Relaxed crystal structures

Nd3Au3Sb4 (I-43d), relaxed in HSE06+D3:
{"group": "I-43d", "cell": {"a": 9.858}, "sites": [["Nd", "12a", 0.375, 0, 0.25], ["Au", "12b", 0.875, 0, 0.25], ["Sb", "16c", 0.0868, 0.0868, 0.0868]]}

Zr3Ni3Sb4 (I-43d), relaxed in HSE06+D3:
{"group": "I-43d", "cell": {"a": 8.896}, "sites": [["Zr", "12a", 0.375, 0, 0.25], ["Ni", "12b", 0.875, 0, 0.25], ["Sb", "16c", 0.0829, 0.0829, 0.0829]]}

Zr3Pd3Sb4 (I-43d), relaxed in HSE06+D3:
{"group": "I-43d", "cell": {"a": 9.217}, "sites": [["Zr", "12a", 0.375, 0, 0.25], ["Pd", "12b", 0.875, 0, 0.25], ["Sb", "16c", 0.0908, 0.0908, 0.0908]]}

Er3Cu3Sb4 (I-43d), relaxed in HSE06+D3:
{"group": "I-43d", "cell": {"a": 9.302}, "sites": [["Er", "12a", 0.375, 0, 0.25], ["Cu", "12b", 0.875, 0, 0.25], ["Sb", "16c", 0.081, 0.081, 0.081]]}

Hf3Ni3Sb4 (I-43d), relaxed in HSE06+D3:
{"group": "I-43d", "cell": {"a": 8.88}, "sites": [["Hf", "12a", 0.375, 0, 0.25], ["Ni", "12b", 0.875, 0, 0.25], ["Sb", "16c", 0.083, 0.083, 0.083]]}

Sm3Au3Bi4 (I-43d), relaxed in HSE06+D3:
{"group": "I-43d", "cell": {"a": 9.969}, "sites": [["Sm", "12a", 0.375, 0, 0.25], ["Au", "12b", 0.875, 0, 0.25], ["Bi", "16c", 0.0905, 0.0905, 0.0905]]}

Nd3Au3Bi4 (I-43d), relaxed in HSE06+D3:
{"group": "I-43d", "cell": {"a": 10.035}, "sites": [["Nd", "12a", 0.375, 0, 0.25], ["Au", "12b", 0.875, 0, 0.25], ["Bi", "16c", 0.0897, 0.0897, 0.0897]]}

Th3Ni3Sb4 (I-43d), relaxed in HSE06+D3:
{"group": "I-43d", "cell": {"a": 9.417}, "sites": [["Th", "12a", 0.375, 0, 0.25], ["Ni", "12b", 0.875, 0, 0.25], ["Sb", "16c", 0.0813, 0.0813, 0.0813]]}
